Relaxed structures from a DFT study of the aqueous equilibrium [Ce(C2H4NO2)(H2O)7]²⁺ + C2H4NO2⁻ ⇌ [Ce(C2H4NO2)2(H2O)5]⁺ + 2 H2O; ligand, in any protonation state: glycinate

They can include metastable forms and fragments. Learned potentials proposed many of the starting structures.

A dissolved species (4 C, 1 Ce, 16 H, 2 N and 8 O atoms, charge +1, doublet), relaxed in B3LYP-D4 in a continuum of water:
31
pbc="F F F"
Ce -0.461 -0.492 0.151
N 0.856 3.199 0.56
C 0.295 3.645 -0.717
C -0.094 2.514 -1.67
O 0.035 1.305 -1.27
O -0.515 2.83 -2.797
H 1.057 4.015 1.142
H 1.752 2.731 0.409
H -0.623 4.223 -0.521
H 0.974 4.313 -1.276
N 1.005 -2.622 -0.515
C 0.711 -3.079 -1.879
C -0.732 -2.778 -2.291
O -1.358 -1.894 -1.603
O -1.211 -3.37 -3.275
H 0.727 -3.335 0.163
H 2.011 -2.492 -0.393
H 0.909 -4.152 -2.029
H 1.354 -2.529 -2.585
O 1.941 -0.17 1.112
O -0.617 -1.871 2.344
O -2.988 -0.264 0.44
O -0.756 1.46 1.778
H 2.321 -0.888 1.643
H 2.022 0.625 1.663
H -1.32 -1.613 2.963
H 0.19 -1.917 2.881
H -3.561 -1.025 0.254
H -3.335 0.137 1.252
H -0.463 1.324 2.691
H -0.128 2.17 1.375

A dissolved species (4 C, 1 Ce, 14 H, 2 N and 7 O atoms, charge +1, doublet), relaxed in B3LYP-D4 in a continuum of water:
28
pbc="F F F"
Ce 0.906 1.163 -0.604
N -2.3 0.396 1.667
C -1.504 -0.644 2.323
C -0.002 -0.363 2.362
O 0.46 0.575 1.617
O 0.703 -1.069 3.102
H -3.284 0.119 1.674
H -2.251 1.267 2.202
H -1.625 -1.588 1.765
H -1.828 -0.845 3.358
N 0.386 -1.4 -0.86
C 1.525 -2.233 -0.46
C 2.862 -1.531 -0.708
O 2.821 -0.255 -0.857
O 3.906 -2.206 -0.72
H -0.459 -1.681 -0.359
H 0.183 -1.529 -1.854
H 1.537 -3.217 -0.954
H 1.469 -2.415 0.625
O -1.557 0.912 -0.819
O 0.721 1.062 -3.167
O 0.309 3.68 -0.342
H -1.892 0.719 0.146
H -2.023 1.708 -1.116
H -0.139 0.792 -3.531
H 1.376 0.507 -3.621
H -0.405 3.894 0.281
H 0.104 4.182 -1.147

A dissolved species (4 C, 1 Ce, 16 H, 2 N and 8 O atoms, charge +1, doublet), relaxed in B3LYP-D4 in a continuum of water:
31
pbc="F F F"
Ce -0.616 -0.48 -0.066
N 0.84 3.491 1.153
C 0.127 3.841 -0.092
C 0.257 2.649 -1.042
O -0.666 1.765 -0.998
O 1.292 2.537 -1.738
H 0.568 4.131 1.902
H 1.848 3.612 1.027
H -0.932 4.005 0.145
H 0.533 4.747 -0.571
N 0.795 -2.732 0.018
C 0.805 -3.403 -1.288
C -0.472 -3.133 -2.089
O -1.189 -2.136 -1.715
O -0.732 -3.858 -3.065
H 0.326 -3.321 0.71
H 1.75 -2.601 0.358
H 0.955 -4.491 -1.213
H 1.637 -3.003 -1.89
O 1.591 -0.152 -1.369
O 0.532 0.87 1.741
O -1.279 -1.71 2.11
O -3.163 -0.154 0.035
H 2.42 -0.343 -0.905
H 1.632 0.804 -1.626
H 0.629 1.875 1.59
H 0.246 0.749 2.659
H -1.933 -1.25 2.661
H -0.583 -1.997 2.723
H -3.71 -0.913 0.294
H -3.507 0.599 0.542

A dissolved species (4 C, 1 Ce, 20 H, 2 N and 10 O atoms, charge +1, doublet), relaxed in B3LYP-D4 in a continuum of water:
37
pbc="F F F"
Ce 0.65 0.069 0.48
N -1.207 -2.524 2.649
C -2.54 -2.346 2.032
C -2.472 -1.684 0.653
O -1.328 -1.363 0.203
O -3.556 -1.513 0.062
H -0.697 -1.561 2.748
H -0.611 -3.137 2.08
H -3.144 -1.715 2.699
H -3.038 -3.321 1.94
N -1.3 1.329 -3.152
C -0.841 2.658 -2.74
C -0.464 2.715 -1.264
O -0.812 1.738 -0.524
O 0.174 3.712 -0.847
H -2.198 1.112 -2.713
H -1.462 1.321 -4.16
H 0.053 2.929 -3.321
H -1.587 3.455 -2.915
O 0.535 -0.426 -2.207
O -0.089 -0.155 2.663
O 1.526 -2.406 0.239
O 2.961 -0.16 1.715
O 1.358 2.476 1.312
O 2.557 1.028 -1.149
H -1.291 -2.955 3.577
H 0.388 -1.317 -2.554
H -0.182 0.169 -2.62
H 0.446 0.118 3.421
H 2.45 -2.516 -0.035
H 1.011 -2.951 -0.376
H 3.069 -0.965 2.246
H 3.729 -0.145 1.121
H 2.314 2.629 1.323
H 0.995 3.075 0.611
H 2.485 1.988 -1.267
H 2.117 0.636 -1.929

A dissolved species (4 C, 1 Ce, 16 H, 2 N and 8 O atoms, charge +1, doublet), relaxed in B3LYP-D4 in a continuum of water:
31
pbc="F F F"
Ce 0.046 0.039 0.065
N 2.212 -0.174 -1.53
C 3.415 0.333 -0.864
C 3.096 1.464 0.118
O 1.872 1.597 0.471
O 4.032 2.169 0.542
H 2.37 -1.119 -1.884
H 1.988 0.401 -2.345
H 4.19 0.681 -1.567
H 3.862 -0.478 -0.267
N -2.612 -0.271 0.311
C -3.11 0.29 1.57
C -2.06 0.237 2.684
O -0.847 0.035 2.328
O -2.427 0.42 3.86
H -3.149 0.093 -0.478
H -2.742 -1.285 0.299
H -4.032 -0.194 1.929
H -3.345 1.356 1.419
O 1.607 -1.535 1.422
O -0.967 0.222 -2.339
O -0.23 -2.389 -0.879
O -0.977 2.414 0.014
H -0.344 0.311 -3.077
H 1.218 -1.831 2.26
H -0.988 -2.541 -1.464
H -0.35 3.108 -0.247
H 1.902 -2.345 0.976
H -0.29 -3.079 -0.199
H -1.77 2.566 -0.524
H -1.568 -0.494 -2.602

A dissolved species (4 C, 1 Ce, 14 H, 2 N and 7 O atoms, charge +1, doublet), relaxed in B3LYP-D4 in a continuum of water:
28
pbc="F F F"
Ce 0.318 -0.777 -0.021
N 1.6 1.308 -1.027
C 0.689 2.444 -1.203
C -0.735 1.99 -1.536
O -1.027 0.769 -1.267
O -1.536 2.815 -2.009
H 2.401 1.578 -0.453
H 1.981 1.014 -1.93
H 1.027 3.157 -1.971
H 0.621 2.997 -0.252
N -1.809 -0.591 1.551
C -1.868 0.741 2.165
C -0.472 1.298 2.454
O 0.508 0.73 1.851
O -0.357 2.274 3.216
H -2.68 -0.795 1.057
H -1.714 -1.31 2.273
H -2.463 0.766 3.093
H -2.342 1.439 1.456
O 2.546 -1.917 0.579
O 1.081 -1.517 -2.41
O -1.015 -2.951 -0.472
H 2.952 -2.541 -0.045
H 2.653 -2.318 1.456
H 0.633 -1.071 -3.147
H 1.017 -2.464 -2.612
H -1.393 -3.457 0.265
H -0.619 -3.611 -1.063

A dissolved species (4 C, 1 Ce, 12 H, 2 N and 6 O atoms, charge +1, doublet), relaxed in B3LYP-D4 in a continuum of water:
25
pbc="F F F"
Ce 0.148 -1.223 -0.272
N 0.097 0.306 1.874
C -1.178 1.022 1.995
C -2.333 0.236 1.373
O -2.01 -0.713 0.567
O -3.501 0.559 1.641
H 0.208 -0.351 2.652
H 0.882 0.957 1.941
H -1.435 1.279 3.035
H -1.111 1.969 1.435
N 0.513 1.246 -1.155
C -0.357 1.53 -2.303
C -0.634 0.275 -3.132
O -0.397 -0.852 -2.559
O -1.093 0.394 -4.279
H 1.494 1.269 -1.444
H 0.411 1.976 -0.447
H -1.334 1.88 -1.931
H 0.041 2.316 -2.964
O 2.623 -0.974 0.35
O 0.759 -3.628 0.44
H 2.967 -0.092 0.563
H 0.658 -3.844 1.381
H 2.954 -1.558 1.052
H 1.629 -3.98 0.188

A dissolved species (4 C, 1 Ce, 16 H, 2 N and 8 O atoms, charge +1, doublet), relaxed in B3LYP-D4 in a continuum of water:
31
pbc="F F F"
Ce -0.117 -0.529 0.507
N -2.119 1.061 -0.212
C -1.928 1.552 -1.58
C -1.23 0.517 -2.465
O -0.609 -0.429 -1.863
O -1.268 0.657 -3.702
H -2.251 1.844 0.432
H -2.968 0.495 -0.153
H -2.867 1.864 -2.067
H -1.268 2.434 -1.554
N 2.25 -0.22 -0.694
C 2.389 1.151 -1.195
C 1.693 2.166 -0.285
O 0.822 1.702 0.532
O 1.975 3.373 -0.402
H 2.966 -0.414 0.009
H 2.401 -0.891 -1.45
H 1.893 1.224 -2.176
H 3.437 1.46 -1.338
O -1.423 0.171 2.663
O -2.211 -2.113 0.532
O 0.74 -2.926 -0.046
O 1.628 -0.953 2.427
H -1.075 -0.236 3.473
H -1.43 1.124 2.846
H -2.215 -2.84 -0.112
H -2.441 -2.524 1.38
H 0.281 -3.65 0.41
H 1.685 -3.121 0.052
H 1.49 -1.732 2.989
H 1.769 -0.217 3.044

A dissolved species (4 C, 1 Ce, 20 H, 2 N and 10 O atoms, charge +1, doublet), relaxed in B3LYP-D4 in a continuum of water:
37
pbc="F F F"
Ce -0.551 -0.455 0.317
N 1.771 0.521 1.272
C 2.873 1.015 0.435
C 2.624 2.374 -0.228
O 3.525 2.783 -1.001
O 1.564 3.016 0.043
H 1.539 1.224 1.977
H 2.108 -0.289 1.8
H 3.076 0.287 -0.363
H 3.81 1.121 1.011
N 0.079 0.552 -2.057
C -0.984 1.377 -2.635
C -2.373 0.908 -2.194
O -2.424 0.12 -1.189
O -3.371 1.332 -2.812
H 0.227 -0.283 -2.627
H 0.967 1.057 -2.064
H -0.872 2.411 -2.273
H -0.954 1.415 -3.736
O -0.833 0.194 2.875
O -0.811 2.07 0.555
O -1.211 -2.582 -1.128
O -0.017 -2.567 1.796
O 1.506 -1.73 -0.736
O -2.865 -1.236 1.301
H 0.831 -2.998 1.603
H -2.044 -2.388 -1.586
H -1.645 -0.209 3.22
H -2.894 -2.155 1.613
H 2.182 -2.084 -0.137
H -1.023 2.255 1.483
H -3.524 -1.186 0.59
H -0.003 -2.394 2.75
H 0.109 2.453 0.408
H 1.132 -2.505 -1.186
H -0.141 -0.043 3.513
H -1.387 -3.382 -0.608

A dissolved species (4 C, 1 Ce, 16 H, 2 N and 8 O atoms, charge +1, doublet), relaxed in B3LYP-D4 in a continuum of water:
31
pbc="F F F"
Ce 0.983 0.314 0.205
N -2.937 -1.319 -2.527
C -2.681 0.058 -3.025
C -1.498 0.706 -2.309
O -0.919 0.022 -1.418
O -1.2 1.87 -2.664
H -3.135 -1.325 -1.517
H -2.125 -1.934 -2.677
H -3.587 0.657 -2.865
H -2.481 0.004 -4.103
N 1.81 -0.677 2.548
C 1.432 -2.084 2.712
C 0.118 -2.419 1.999
O -0.271 -1.608 1.089
O -0.478 -3.468 2.313
H 2.813 -0.556 2.696
H 1.346 -0.1 3.255
H 1.355 -2.395 3.767
H 2.205 -2.716 2.245
O 2.82 1.909 1.206
O -0.59 1.779 1.772
O 2.517 -0.766 -0.944
O 0.907 2.551 -1.162
H -3.743 -1.742 -3.007
H 2.573 2.352 2.034
H 3.068 2.628 0.603
H -1.136 2.429 1.303
H -1.214 1.272 2.315
H 3.211 -1.21 -1.442
H 0.724 3.352 -0.647
H 0.114 2.416 -1.753

A dissolved species (4 C, 1 Ce, 14 H, 2 N and 7 O atoms, charge +1, doublet), relaxed in B3LYP-D4 in a continuum of water:
28
pbc="F F F"
Ce 0.708 -0.695 0.92
N -1.494 -2.233 0.639
C -2.158 -1.967 -0.642
C -2.053 -0.496 -1.047
O -1.152 0.194 -0.441
O -2.795 -0.051 -1.937
H -1.289 -3.23 0.729
H -2.119 -1.999 1.414
H -3.219 -2.264 -0.658
H -1.649 -2.541 -1.434
N -0.089 2.557 -1.272
C 0.984 2.262 -2.252
C 2.049 1.312 -1.699
O 1.88 0.86 -0.52
O 3.01 1.053 -2.443
H -0.781 3.201 -1.674
H -0.592 1.674 -0.973
H 0.522 1.805 -3.138
H 1.459 3.204 -2.557
O -0.476 -0.613 3.226
O 2.486 0.257 2.586
O 1.714 -2.538 0.212
H 0.289 3.003 -0.426
H -1.445 -0.615 3.271
H -0.19 0.082 3.841
H 2.608 1.22 2.591
H 2.408 0.006 3.52
H 1.385 -3.446 0.162

A dissolved species (4 C, 1 Ce, 14 H, 2 N and 7 O atoms, charge +1, doublet), relaxed in B3LYP-D4 in a continuum of water:
28
pbc="F F F"
Ce -0.095 -0.739 0.335
N -1.181 1.671 0.626
C -1.51 1.929 2.032
C -1.903 0.649 2.774
O -1.527 -0.459 2.246
O -2.523 0.74 3.848
H -0.596 2.422 0.256
H -2.034 1.668 0.06
H -0.612 2.316 2.542
H -2.306 2.68 2.163
N 0.437 0.476 -1.956
C 1.865 0.806 -2.047
C 2.476 1.117 -0.677
O 1.832 0.69 0.348
O 3.561 1.72 -0.624
H 0.152 -0.084 -2.762
H -0.125 1.329 -1.993
H 2.072 1.644 -2.731
H 2.41 -0.071 -2.433
O -2.315 -1.143 -0.932
O 0.372 -2.921 -1.004
O 1.588 -2.083 1.759
H -3.041 -1.549 -0.431
H 2.526 -1.96 1.543
H 0.009 -2.997 -1.901
H 1.461 -3.044 1.819
H 1.3 -3.194 -1.079
H -2.292 -1.613 -1.78
